Relaxed crystal structures

SrNiC (I4/mmm), relaxed in r2SCAN:
{"group": "I4/mmm", "cell": {"a": 5.589, "c": 7.263}, "sites": [["Sr", "4d", 0, 0.5, 0.25], ["Ni", "4e", 0, 0, 0.1605], ["C", "4e", 0, 0, 0.4108]]}

SrNiC (P42/mmc), relaxed in r2SCAN:
{"group": "P4_2/mmc", "cell": {"a": 3.645, "c": 8.054}, "sites": [["Sr", "2e", 0, 0, 0.25], ["Ni", "2b", 0.5, 0.5, 0], ["C", "2c", 0, 0.5, 0]]}

SrNiC (Cm), relaxed in r2SCAN:
{"group": "Cm", "cell": {"a": 11.467, "b": 3.997, "c": 8.727, "beta": 128.16}, "sites": [["Sr", "2a", 0.278, 0, 0.191], ["Sr", "2a", 0.156, 0.5, 0.7706], ["Sr", "2a", 0.1706, 0.5, 0.418], ["Ni", "2a", -0.0292, 0.5, -0.0424], ["Ni", "2a", -0.0311, 0, 0.1638], ["Ni", "2a", -0.035, 0, 0.7444], ["C", "2a", -0.0362, 0, -0.0483], ["C", "2a", -0.0183, 0, 0.3913], ["C", "2a", -0.0353, 0, 0.5271]]}

Sr4Ni3C5 (C2/m), no spin, relaxed in r2SCAN:
{"group": "C2/m", "cell": {"a": 10.878, "b": 3.982, "c": 10.645, "beta": 101.27}, "sites": [["Sr", "4i", 0.1728, 0, 0.8474], ["Sr", "4i", 0.1018, 0.5, 0.3732], ["Ni", "2b", 0, 0.5, 0], ["Ni", "4i", 0.1088, 0, 0.1501], ["C", "2a", 0, 0, 0], ["C", "4i", 0.2375, 0, 0.2854], ["C", "4i", 0.341, 0, 0.3682]]}

SrNiC (C2/m), relaxed in r2SCAN:
{"group": "C2/m", "cell": {"a": 11.322, "b": 3.929, "c": 26.235, "beta": 108.83}, "sites": [["Sr", "4i", 0.2369, 0, 0.2567], ["Sr", "4i", 0.7482, 0, 0.1324], ["Sr", "4i", 0.0811, 0.5, 0.3486], ["Sr", "4i", 0.9014, 0.5, 0.0405], ["Sr", "4i", 0.8794, 0.5, 0.4322], ["Ni", "4i", -0.0068, 0.5, 0.1923], ["Ni", "4i", 0.9525, 0, 0.2538], ["Ni", "4i", 0.033, 0, 0.1314], ["Ni", "4i", 0.1132, 0, 0.4505], ["Ni", "4i", 0.2055, 0.5, 0.4742], ["C", "4i", -0.0063, 0, 0.1928], ["C", "4i", 0.8926, 0, 0.3099], ["C", "4i", 0.0948, 0, 0.0758], ["C", "4i", 0.8316, 0, 0.3439], ["C", "4i", 0.161, 0, 0.0439]]}

SrNiC (C2/m), relaxed in r2SCAN:
{"group": "C2/m", "cell": {"a": 11.377, "b": 3.994, "c": 9.898, "beta": 103.35}, "sites": [["Sr", "4i", 0.5911, 0, 0.1631], ["Sr", "4i", 0.8513, 0.5, 0.3944], ["Ni", "4i", 0.8694, 0, 0.1572], ["Ni", "4i", 0.7774, 0.5, 0.0569], ["C", "4i", -0.0006, 0, 0.3019], ["C", "4i", 0.1041, 0, 0.3869]]}

SrNiC (C2/m), relaxed in r2SCAN:
{"group": "C2/m", "cell": {"a": 11.439, "b": 3.932, "c": 64.812, "beta": 108.17}, "sites": [["Sr", "4i", 0.2416, 0, 0.0246], ["Sr", "4i", 0.0857, 0.5, 0.061], ["Sr", "4i", 0.2126, 0, 0.1791], ["Sr", "4i", 0.7294, 0, 0.1299], ["Sr", "4i", 0.0568, 0.5, 0.2155], ["Sr", "4i", 0.8853, 0.5, 0.0935], ["Sr", "4i", 0.1832, 0, 0.3333], ["Sr", "4i", 0.7011, 0, 0.2842], ["Sr", "4i", 0.0271, 0.5, 0.3721], ["Sr", "4i", 0.8563, 0.5, 0.2479], ["Sr", "4i", 0.8059, 0.5, 0.3982], ["Sr", "4i", 0.2049, 0.5, 0.4672], ["Sr", "2d", 0, 0.5, 0.5], ["Ni", "2b", 0, 0.5, 0], ["Ni", "4i", 0.9569, 0, 0.0245], ["Ni", "4i", 0.971, 0.5, 0.1545], ["Ni", "4i", 0.9279, 0, 0.179], ["Ni", "4i", 0.0141, 0, 0.13], ["Ni", "4i", 0.9417, 0.5, 0.3089], ["Ni", "4i", 0.906, 0, 0.3343], ["Ni", "4i", -0.015, 0, 0.2845], ["Ni", "4i", 0.8444, 0.5, 0.4437], ["Ni", "4i", -0.0483, 0, 0.4408], ["Ni", "4i", 0.0238, 0.5, 0.429], ["Ni", "4i", 0.1202, 0, 0.4253], ["Ni", "4i", 0.2325, 0.5, 0.4266], ["C", "2a", 0, 0, 0], ["C", "4i", 0.8932, 0, 0.0469], ["C", "4i", 0.8254, 0, 0.0595], ["C", "4i", 0.971, 0, 0.1545], ["C", "4i", 0.8642, 0, 0.2014], ["C", "4i", 0.0778, 0, 0.1076], ["C", "4i", 0.7964, 0, 0.214], ["C", "4i", 0.1456, 0, 0.0949], ["C", "4i", 0.9422, 0, 0.3091], ["C", "4i", 0.8367, 0, 0.3557], ["C", "4i", 0.0487, 0, 0.2621], ["C", "4i", 0.7595, 0, 0.3667], ["C", "4i", 0.1165, 0, 0.2495]]}

Sr4Ni3C5 (C2/m), no spin, relaxed in r2SCAN:
{"group": "C2/m", "cell": {"a": 11.381, "b": 3.891, "c": 10.184, "beta": 109.63}, "sites": [["Sr", "4i", 0.2462, 0, 0.1591], ["Sr", "4i", 0.0973, 0.5, 0.3961], ["Ni", "2b", 0, 0.5, 0], ["Ni", "4i", 0.9622, 0, 0.159], ["C", "2a", 0, 0, 0], ["C", "4i", 0.9027, 0, 0.3031], ["C", "4i", 0.8376, 0, 0.3854]]}

SrNiC (C2/m), relaxed in r2SCAN:
{"group": "C2/m", "cell": {"a": 11.056, "b": 3.984, "c": 22.171, "beta": 93.88}, "sites": [["Sr", "4i", 0.2114, 0, 0.0699], ["Sr", "4i", 1.0019, 0.5, 0.1735], ["Sr", "4i", 0.7584, 0.5, 0.2653], ["Sr", "4i", 0.5571, 0, 0.3656], ["Sr", "2c", 0, 0, 0.5], ["Ni", "2b", 0, 0.5, 0], ["Ni", "4i", 0.9269, 0, 0.07], ["Ni", "4i", 0.8336, 0, 0.3724], ["Ni", "4i", 0.7941, 0.5, 0.4245], ["Ni", "4i", 0.7409, 0, 0.4706], ["C", "2a", 0, 0, 0], ["C", "4i", 0.832, 0, 0.1332], ["C", "4i", 0.7471, 0, 0.1704], ["C", "4i", 0.0109, 0, 0.2712], ["C", "4i", 0.9252, 0, 0.3082]]}

SrNiC (Cm), relaxed in r2SCAN:
{"group": "Cm", "cell": {"a": 11.062, "b": 3.888, "c": 13.14, "beta": 108.33}, "sites": [["Sr", "2a", 0.2486, 0, 0.1355], ["Sr", "2a", 0.0991, 0.5, 0.3154], ["Sr", "2a", 0.7449, 0, 0.8978], ["Sr", "2a", 0.7637, 0, 0.6546], ["Sr", "2a", 0.9086, 0.5, 0.4787], ["Ni", "2a", 0.9667, 0, 0.125], ["Ni", "2a", 0.0035, 0.5, 0.0007], ["Ni", "2a", 0.0142, 0, 0.8643], ["Ni", "2a", -0.0089, 0.5, 0.7612], ["Ni", "2a", 0.043, 0, 0.6733], ["C", "2a", 0.0033, 0, -0.0012], ["C", "2a", 0.9086, 0, 0.239], ["C", "2a", 0.8454, 0, 0.3072], ["C", "2a", 0.0983, 0, 0.5569], ["C", "2a", 0.1585, 0, 0.4868]]}

SrNiC (C2/m), relaxed in r2SCAN:
{"group": "C2/m", "cell": {"a": 11.008, "b": 3.958, "c": 47.376, "beta": 97.27}, "sites": [["Sr", "4i", 0.2202, 0, 0.0331], ["Sr", "4i", 0.0236, 0.5, 0.0825], ["Sr", "4i", 0.0352, 0, 0.2414], ["Sr", "4i", 0.5946, 0, 0.1752], ["Sr", "4i", 0.8385, 0.5, 0.2905], ["Sr", "4i", 0.7911, 0.5, 0.1258], ["Sr", "4i", 0.6074, 0.5, 0.3336], ["Sr", "4i", 0.4216, 0, 0.3802], ["Sr", "4i", 0.3871, 0.5, 0.4399], ["Sr", "2d", 0, 0.5, 0.5], ["Ni", "2b", 0, 0.5, 0], ["Ni", "4i", 0.9358, 0, 0.0331], ["Ni", "4i", 0.8148, 0.5, 0.2085], ["Ni", "4i", 0.7508, 0, 0.2416], ["Ni", "4i", 0.8789, 0, 0.1753], ["Ni", "4i", 0.6951, 0, 0.3854], ["Ni", "4i", 0.66, 0.5, 0.411], ["Ni", "4i", 0.6255, 0, 0.4348], ["Ni", "4i", 0.6768, 0.5, 0.4625], ["Ni", "4i", 0.7481, 0, 0.4871], ["C", "2a", 0, 0, 0], ["C", "4i", 0.8491, 0, 0.063], ["C", "4i", 0.7694, 0, 0.0808], ["C", "4i", 0.8146, 0, 0.2084], ["C", "4i", 0.664, 0, 0.2714], ["C", "4i", 0.9655, 0, 0.1454], ["C", "4i", 0.5837, 0, 0.2891], ["C", "4i", 0.0452, 0, 0.1276], ["C", "4i", 0.8575, 0, 0.337], ["C", "4i", 0.7769, 0, 0.3548]]}

SrNiC (C2/m), relaxed in r2SCAN:
{"group": "C2/m", "cell": {"a": 8.652, "b": 6.403, "c": 3.688, "beta": 93.23}, "sites": [["Sr", "4i", 0.1898, 0, 0.5506], ["Ni", "4g", 0, 0.31, 0], ["C", "4h", 0, 0.3889, 0.5]]}

SrNiC (Cmce), relaxed in r2SCAN:
{"group": "Cmce", "cell": {"a": 4.028, "b": 10.904, "c": 20.193}, "sites": [["Sr", "8f", 0, 0.3719, 0.0508], ["Sr", "8f", 0, 0.654, 0.1692], ["Ni", "8f", 0, 0.9333, 0.1657], ["Ni", "8f", 0, 0.3852, 0.2219], ["C", "8f", 0, 0.125, 0.055], ["C", "8f", 0, 0.0345, 0.096]]}

Sr5Ni6C4 (C2/m), relaxed in r2SCAN:
{"group": "C2/m", "cell": {"a": 10.814, "b": 4.062, "c": 12.611, "beta": 98.66}, "sites": [["Sr", "4i", 0.1419, 0.5, 0.083], ["Sr", "4i", 0.3904, 0, 0.2607], ["Sr", "2c", 0, 0, 0.5], ["Ni", "4i", 0.1166, 0, 0.2736], ["Ni", "4i", 0.1792, 0.5, 0.3647], ["Ni", "4i", 0.2478, 0, 0.4481], ["C", "4i", 0.8935, 0, 0.0908], ["C", "4i", 0.9961, 0, 0.1587]]}

SrNiC (P-1), relaxed in r2SCAN:
{"group": "P-1", "cell": {"a": 5.577, "b": 7.416, "c": 11.273, "alpha": 99.07, "beta": 95.39, "gamma": 99.13}, "sites": [["Sr", "2i", 0.087, 0.1555, 0.394], ["Sr", "2i", 0.1976, 0.8428, 0.9201], ["Sr", "2i", 0.2449, 0.357, 0.8716], ["Sr", "2i", 0.3413, 0.6395, 0.3679], ["Ni", "2i", 0.3314, 0.9126, 0.1812], ["Ni", "2i", 0.3276, 0.6426, 0.6592], ["Ni", "2i", 0.3397, 0.2693, 0.1611], ["Ni", "2i", 0.4527, 0.9657, 0.5976], ["C", "2i", 0.089, 0.5171, 0.5442], ["C", "2i", 0.2518, 0.4819, 0.1209], ["C", "2i", 0.2574, 0.6593, 0.125], ["C", "2i", 0.4883, 0.1364, 0.263]]}
